Relaxed structures: CdZn4O5

In CdZn4O5, one Zn atom in 20 (site 1 of 2) was replaced by Cu, Ga or Hg. All runs used one cell of 50 atoms, in which the atoms and the lattice relaxed.

Cu substituting for Zn (site 1 of 2) in CdZn4O5 (I-4m2), 1 in 20, spin-polarized, relaxed in r2SCAN:
50
Lattice="-3.298 6.5946 0 6.5956 3.2971 0 4.9468 -1.6488 -11.5578" pbc="T T T"
Cd 1.656 4.949 -11.553
Cd 4.939 4.943 -11.553
Cd 8.231 1.655 -11.542
Cd 8.258 4.939 -11.542
O 6.574 1.641 -10.116
O 3.319 1.656 -10.116
O 9.897 1.664 -10.13
O 3.298 4.946 -10.111
O 6.592 4.93 -10.13
Zn 6.596 6.594 -9.066
Zn 3.322 0.01 -9.023
Zn 3.315 3.297 -9.014
Zn 6.572 3.287 -9.023
Zn 3.28 6.594 -9.014
O 1.641 3.293 -7.97
O 8.245 3.297 -7.977
O 4.955 6.599 -7.97
O 4.947 -0.031 -7.894
O 4.946 3.328 -7.894
Cu 4.947 1.649 -6.857
Zn 8.205 4.941 -6.894
Zn 4.986 8.248 -6.894
Zn 1.653 4.908 -6.844
Zn 4.943 4.983 -6.844
O 3.262 1.647 -5.838
O 6.631 1.65 -5.838
O 0.004 4.938 -5.766
O 3.298 4.946 -5.76
O 6.591 4.954 -5.766
Zn 3.298 0.015 -4.717
Zn 3.304 3.275 -4.711
Zn 6.596 3.282 -4.717
Zn 3.292 6.616 -4.711
Zn 6.596 6.594 -4.668
O 1.649 0 -3.62
O 1.663 3.295 -3.604
O 4.951 3.282 -3.618
O 1.645 6.61 -3.618
O 4.932 6.596 -3.604
Zn 1.651 1.644 -2.519
Zn 4.947 1.649 -2.502
Zn 4.938 4.935 -2.528
Zn 1.657 4.957 -2.528
Zn 4.944 8.248 -2.519
O -0.004 1.643 -1.439
O 3.295 1.652 -1.418
O 3.298 4.946 -1.426
O 0.004 4.952 -1.439
O 3.301 8.239 -1.418
Cd 0 3.297 -0.016

Cu substituting for Zn (site 1 of 2) in CdZn4O5 (I-4m2), 1 in 20, spin-polarized, relaxed in PBEsol:
50
Lattice="-3.2864 6.572 0 6.5736 3.2864 0 4.93 -1.6428 -11.5805" pbc="T T T"
Cd 8.207 1.648 -11.568
Cd 1.652 4.932 -11.575
Cd 4.922 4.926 -11.575
Cd 8.226 4.925 -11.568
O 9.864 1.659 -10.154
O 6.57 4.914 -10.154
O 3.304 1.649 -10.145
O 6.556 1.637 -10.145
O 3.287 4.929 -10.133
Zn 3.306 0.01 -9.051
Zn 6.554 3.276 -9.051
Zn 6.574 6.572 -9.088
Zn 3.302 3.283 -9.043
Zn 3.272 6.576 -9.043
O 1.637 3.281 -7.986
O 8.217 3.286 -7.991
O 4.937 6.577 -7.986
O 4.93 -0.022 -7.923
O 4.93 3.308 -7.923
Cu 4.93 1.643 -6.873
Zn 1.647 4.899 -6.867
Zn 8.184 4.925 -6.904
Zn 4.927 4.96 -6.867
Zn 4.963 8.22 -6.904
O 3.258 1.642 -5.84
O 6.602 1.645 -5.84
O 0.006 4.923 -5.781
O 3.287 4.929 -5.778
O 6.568 4.936 -5.781
Zn 3.289 0.012 -4.72
Zn 3.294 3.268 -4.717
Zn 6.571 3.274 -4.72
Zn 3.28 6.59 -4.717
Zn 6.574 6.572 -4.679
O 1.643 0 -3.625
O 1.657 3.284 -3.609
O 4.933 3.274 -3.619
O 1.641 6.585 -3.619
O 4.917 6.575 -3.609
Zn 1.646 1.638 -2.515
Zn 4.93 1.643 -2.5
Zn 1.65 4.937 -2.522
Zn 4.924 4.921 -2.522
Zn 4.928 8.22 -2.515
O -0.003 1.638 -1.435
O 3.284 1.645 -1.416
O 0.003 4.934 -1.435
O 3.287 4.929 -1.423
O 3.29 8.213 -1.416
Cd 0 3.286 -0.014

Cu substituting for Zn (site 1 of 2) in CdZn4O5 (I-4m2), 1 in 20, spin-polarized, relaxed in r2SCAN+rVV10:
50
Lattice="-3.2882 6.5752 0 6.5758 3.2873 0 4.932 -1.6439 -11.5099" pbc="T T T"
Cd 8.204 1.651 -11.493
Cd 1.652 4.935 -11.505
Cd 4.924 4.927 -11.505
Cd 8.235 4.924 -11.493
O 6.552 1.635 -10.072
O 3.312 1.652 -10.072
O 9.867 1.661 -10.087
O 3.288 4.931 -10.066
O 6.573 4.913 -10.087
Zn 3.314 0.01 -8.984
Zn 3.307 3.288 -8.974
Zn 6.55 3.277 -8.984
Zn 3.268 6.574 -8.974
Zn 6.576 6.575 -9.03
O 4.932 -0.033 -7.856
O 1.635 3.283 -7.938
O 4.932 3.32 -7.856
O 8.22 3.287 -7.945
O 4.941 6.579 -7.938
Zn 8.177 4.926 -6.868
Zn 4.974 8.224 -6.868
Cu 4.932 1.644 -6.831
Zn 1.648 4.89 -6.813
Zn 4.927 4.973 -6.813
O 3.252 1.642 -5.818
O 6.612 1.645 -5.818
O 0.004 4.922 -5.74
O 3.288 4.931 -5.734
O 6.571 4.94 -5.74
Zn 3.288 0.017 -4.699
Zn 3.295 3.263 -4.693
Zn 6.576 3.271 -4.699
Zn 3.281 6.6 -4.693
Zn 6.576 6.575 -4.646
O 1.644 0 -3.607
O 1.66 3.286 -3.589
O 4.937 3.27 -3.604
O 1.639 6.592 -3.604
O 4.916 6.577 -3.589
Zn 1.647 1.638 -2.509
Zn 4.932 1.644 -2.491
Zn 1.653 4.943 -2.52
Zn 4.922 4.919 -2.52
Zn 4.929 8.224 -2.509
O -0.005 1.637 -1.436
O 3.284 1.648 -1.412
O 0.005 4.938 -1.436
O 3.288 4.931 -1.421
O 3.292 8.214 -1.412
Cd 0 3.288 -0.019

Ga substituting for Zn (site 1 of 2) in CdZn4O5 (I-4m2), 1 in 20, relaxed in r2SCAN:
50
Lattice="-3.2777 6.5546 0 6.5562 3.2777 0 4.9169 -1.6384 -11.7455" pbc="T T T"
O 3.28 1.641 -10.289
O 6.554 1.637 -10.289
O 9.847 1.645 -10.273
O 3.278 4.916 -10.265
O 6.543 4.911 -10.273
Zn 3.256 0.005 -9.221
Zn 3.258 3.274 -9.219
Zn 6.578 3.273 -9.221
Zn 3.299 6.559 -9.219
Zn 6.556 6.555 -9.202
O 1.644 3.293 -8.07
O 8.195 3.278 -8.066
O 4.913 6.54 -8.07
O 4.915 0.089 -8.022
O 4.92 3.189 -8.022
Zn 1.634 1.647 -6.997
Ga 4.917 1.639 -6.98
Zn 1.631 4.914 -6.969
Zn 4.926 4.919 -6.969
Zn 4.923 8.186 -6.997
O 3.367 1.641 -5.929
O 6.467 1.637 -5.929
O -0.015 4.922 -5.881
O 3.278 4.916 -5.887
O 6.572 4.911 -5.881
Zn 6.556 6.555 -4.762
Zn 3.282 3.299 -4.744
Zn 6.553 3.296 -4.744
Zn 0.004 6.537 -4.744
Zn 3.275 6.534 -4.744
O 1.639 0 -3.69
O 1.645 3.269 -3.684
O 4.918 3.275 -3.671
O 1.639 6.557 -3.671
O 4.912 6.564 -3.684
Zn 1.641 1.637 -2.54
Zn 4.917 1.639 -2.531
Zn 1.64 4.909 -2.54
Zn 4.916 4.923 -2.54
Zn 4.915 8.195 -2.54
O 0.001 1.637 -1.462
O 3.276 1.636 -1.452
O 0 4.917 -1.462
O 3.278 4.916 -1.457
O 3.281 8.196 -1.452
Cd 0.006 0.004 -0.002
Cd 0 3.277 -0.011
Cd 3.29 3.277 -0.001
Cd -0.005 6.551 -0.002
Cd 3.267 6.555 -0.001

Ga substituting for Zn (site 1 of 2) in CdZn4O5 (I-4m2), 1 in 20, relaxed in PBEsol:
50
Lattice="-3.2723 6.5442 0 6.5453 3.2725 0 4.9088 -1.6359 -11.7323" pbc="T T T"
O 3.275 1.638 -10.285
O 6.543 1.634 -10.285
O 9.83 1.642 -10.27
O 3.273 4.908 -10.262
O 6.533 4.903 -10.27
Zn 3.251 0.005 -9.218
Zn 3.252 3.269 -9.215
Zn 6.567 3.268 -9.218
Zn 3.294 6.548 -9.215
Zn 6.545 6.545 -9.199
O 1.64 3.288 -8.067
O 8.182 3.273 -8.064
O 4.905 6.529 -8.067
O 4.907 0.082 -8.023
O 4.911 3.191 -8.023
Zn 1.63 1.645 -6.993
Ga 4.909 1.636 -6.974
Zn 1.628 4.905 -6.962
Zn 4.918 4.912 -6.962
Zn 4.915 8.172 -6.993
O 3.354 1.638 -5.918
O 6.463 1.634 -5.918
O -0.016 4.913 -5.874
O 3.273 4.908 -5.879
O 6.561 4.904 -5.874
Zn 6.545 6.545 -4.754
Zn 3.276 3.294 -4.736
Zn 6.542 3.291 -4.736
Zn 0.004 6.526 -4.736
Zn 3.27 6.523 -4.736
O 1.636 0 -3.679
O 1.642 3.264 -3.673
O 4.91 3.27 -3.661
O 1.636 6.547 -3.661
O 4.904 6.553 -3.673
Zn 1.638 1.635 -2.531
Zn 4.909 1.636 -2.522
Zn 1.638 4.902 -2.531
Zn 4.908 4.915 -2.531
Zn 4.907 8.182 -2.531
O 0.001 1.635 -1.454
O 0 4.91 -1.454
O 3.271 1.634 -1.444
O 3.273 4.908 -1.448
O 3.275 8.183 -1.444
Cd 0.006 0.004 -0.002
Cd 0 3.272 -0.011
Cd 3.284 3.273 -0.001
Cd -0.005 6.54 -0.002
Cd 3.262 6.544 -0.001

Ga substituting for Zn (site 1 of 2) in CdZn4O5 (I-4m2), 1 in 20, relaxed in r2SCAN+rVV10:
50
Lattice="-3.266 6.5313 0 6.5337 3.2665 0 4.8999 -1.6324 -11.7121" pbc="T T T"
O 3.269 1.635 -10.259
O 6.531 1.632 -10.259
O 9.814 1.639 -10.244
O 3.267 4.899 -10.236
O 6.521 4.895 -10.244
Zn 3.245 0.004 -9.194
Zn 3.248 3.262 -9.192
Zn 6.555 3.263 -9.194
Zn 3.286 6.536 -9.192
Zn 6.534 6.532 -9.175
O 4.898 0.087 -8
O 4.903 3.18 -8
O 1.639 3.281 -8.047
O 8.167 3.267 -8.043
O 4.895 6.517 -8.047
Zn 1.629 1.642 -6.976
Ga 4.9 1.633 -6.96
Zn 1.625 4.897 -6.951
Zn 4.909 4.901 -6.951
Zn 4.905 8.157 -6.976
O 3.354 1.635 -5.91
O 6.447 1.631 -5.91
O -0.015 4.905 -5.864
O 3.267 4.899 -5.871
O 6.549 4.893 -5.864
Zn 3.27 3.287 -4.731
Zn 6.53 3.283 -4.731
Zn 0.004 6.515 -4.731
Zn 3.265 6.511 -4.731
Zn 6.534 6.532 -4.749
O 1.633 0 -3.679
O 1.639 3.257 -3.674
O 4.9 3.264 -3.661
O 1.634 6.535 -3.661
O 4.896 6.541 -3.674
Zn 1.635 1.632 -2.533
Zn 4.9 1.633 -2.524
Zn 1.635 4.892 -2.534
Zn 4.899 4.906 -2.534
Zn 4.899 8.166 -2.533
O 0 1.631 -1.459
O 0 4.9 -1.459
O 3.267 4.899 -1.453
O 3.264 1.631 -1.449
O 3.27 8.167 -1.449
Cd 0.006 0.004 -0.002
Cd 0 3.266 -0.011
Cd 3.279 3.266 0
Cd -0.005 6.528 -0.002
Cd 3.256 6.532 0

Hg substituting for Zn (site 1 of 2) in CdZn4O5 (I-4m2), 1 in 20, relaxed in r2SCAN:
50
Lattice="-3.2926 6.5858 0 6.5841 3.2924 0 4.9384 -1.6467 -11.7913" pbc="T T T"
Cd 4.938 1.646 -11.781
O 9.845 1.62 -10.385
O 3.292 4.939 -10.419
O 6.615 4.964 -10.385
O 3.295 1.636 -10.338
O 6.581 1.656 -10.338
Zn 3.266 -0.035 -9.28
Zn 3.253 3.317 -9.289
Zn 6.611 3.327 -9.28
Zn 3.331 6.561 -9.289
Zn 6.584 6.585 -9.256
O 4.947 -0.214 -8.266
O 4.93 3.506 -8.266
O 1.641 3.247 -8.139
O 8.23 3.292 -8.132
O 4.943 6.631 -8.139
Hg 4.938 1.646 -7.02
Zn 1.666 4.867 -7.002
Zn 8.162 4.92 -7.01
Zn 4.917 5.011 -7.002
Zn 5.006 8.25 -7.01
O 0.045 4.934 -5.876
O 3.292 4.939 -5.876
O 6.539 4.944 -5.876
O 3.087 1.64 -5.751
O 6.789 1.652 -5.751
Zn 6.584 6.585 -4.758
Zn 3.266 3.317 -4.73
Zn 6.606 3.329 -4.729
Zn -0.023 6.549 -4.729
Zn 3.318 6.561 -4.73
O 4.934 3.293 -3.667
O 1.65 6.585 -3.667
O 1.646 0 -3.604
O 1.624 3.311 -3.631
O 4.96 6.567 -3.631
Zn 4.938 1.646 -2.567
Zn 1.644 1.66 -2.539
Zn 4.946 4.925 -2.539
Zn 1.638 4.953 -2.539
Zn 4.94 8.218 -2.539
O 3.3 1.653 -1.463
O 3.292 4.939 -1.453
O 3.284 8.225 -1.463
O -0.001 1.654 -1.436
O 0.001 4.932 -1.436
Cd 3.261 3.289 -0.022
Cd 6.559 3.285 -0.023
Cd 0.025 6.593 -0.023
Cd 3.323 6.589 -0.022

Hg substituting for Zn (site 1 of 2) in CdZn4O5 (I-4m2), 1 in 20, relaxed in PBEsol:
50
Lattice="-3.2871 6.5745 0 6.573 3.2867 0 4.93 -1.6439 -11.7744" pbc="T T T"
Cd 4.93 1.643 -11.766
O 9.83 1.619 -10.373
O 3.286 4.93 -10.405
O 6.603 4.955 -10.373
O 3.29 1.634 -10.329
O 6.57 1.652 -10.329
Zn 3.26 -0.032 -9.272
Zn 3.248 3.309 -9.28
Zn 6.599 3.318 -9.272
Zn 3.325 6.552 -9.28
Zn 6.573 6.574 -9.248
O 4.938 -0.209 -8.255
O 4.922 3.496 -8.255
O 1.638 3.243 -8.13
O 8.216 3.287 -8.124
O 4.935 6.618 -8.13
Hg 4.93 1.643 -7.011
Zn 1.663 4.861 -6.993
Zn 8.15 4.912 -7.003
Zn 4.91 5 -6.993
Zn 4.996 8.236 -7.003
O 0.044 4.925 -5.868
O 3.286 4.93 -5.869
O 6.529 4.936 -5.868
O 3.085 1.637 -5.745
O 6.775 1.649 -5.745
Zn 3.262 3.311 -4.724
Zn 6.593 3.323 -4.722
Zn -0.021 6.538 -4.722
Zn 3.311 6.55 -4.724
Zn 6.573 6.574 -4.75
O 4.926 3.288 -3.658
O 1.647 6.573 -3.658
O 1.643 0 -3.598
O 1.622 3.304 -3.624
O 4.951 6.557 -3.624
Zn 4.93 1.643 -2.556
Zn 1.641 1.656 -2.531
Zn 1.636 4.944 -2.53
Zn 4.937 4.917 -2.53
Zn 4.932 8.205 -2.531
O 3.294 1.649 -1.455
O 3.279 8.212 -1.455
O -0.001 1.65 -1.43
O 0.001 4.924 -1.43
O 3.286 4.93 -1.446
Cd 3.257 3.283 -0.021
Cd 6.549 3.28 -0.021
Cd 0.024 6.581 -0.021
Cd 3.315 6.578 -0.021

Hg substituting for Zn (site 1 of 2) in CdZn4O5 (I-4m2), 1 in 20, relaxed in r2SCAN+rVV10:
50
Lattice="-3.2804 6.5614 0 6.5594 3.28 0 4.9199 -1.6407 -11.7606" pbc="T T T"
Cd 4.92 1.64 -11.75
O 9.806 1.614 -10.358
O 3.279 4.921 -10.393
O 6.592 4.946 -10.358
O 3.284 1.63 -10.308
O 6.555 1.65 -10.308
Zn 3.253 -0.035 -9.255
Zn 3.24 3.305 -9.264
Zn 6.586 3.315 -9.255
Zn 3.319 6.536 -9.264
Zn 6.559 6.561 -9.231
O 4.929 -0.216 -8.245
O 4.911 3.496 -8.245
O 1.635 3.235 -8.117
O 8.199 3.28 -8.11
O 4.924 6.607 -8.117
Hg 4.92 1.64 -7.004
Zn 1.661 4.848 -6.982
Zn 8.131 4.901 -6.992
Zn 4.898 4.993 -6.982
Zn 4.987 8.22 -6.992
O 0.045 4.915 -5.86
O 3.279 4.921 -5.86
O 6.514 4.926 -5.86
O 3.075 1.634 -5.736
O 6.764 1.646 -5.736
Zn 3.254 3.305 -4.718
Zn 6.582 3.317 -4.717
Zn -0.023 6.524 -4.717
Zn 3.305 6.537 -4.718
Zn 6.559 6.561 -4.745
O 4.916 3.281 -3.659
O 1.643 6.561 -3.659
O 1.64 0 -3.594
O 1.618 3.299 -3.622
O 4.941 6.542 -3.622
Zn 4.92 1.64 -2.562
Zn 1.637 1.655 -2.533
Zn 1.632 4.936 -2.533
Zn 4.927 4.906 -2.533
Zn 4.922 8.187 -2.533
O 3.288 1.647 -1.46
O 3.279 4.921 -1.45
O 3.271 8.194 -1.46
O -0.001 1.648 -1.433
O 0.001 4.913 -1.433
Cd 3.245 3.276 -0.022
Cd 6.532 3.272 -0.023
Cd 0.027 6.569 -0.023
Cd 3.313 6.565 -0.022
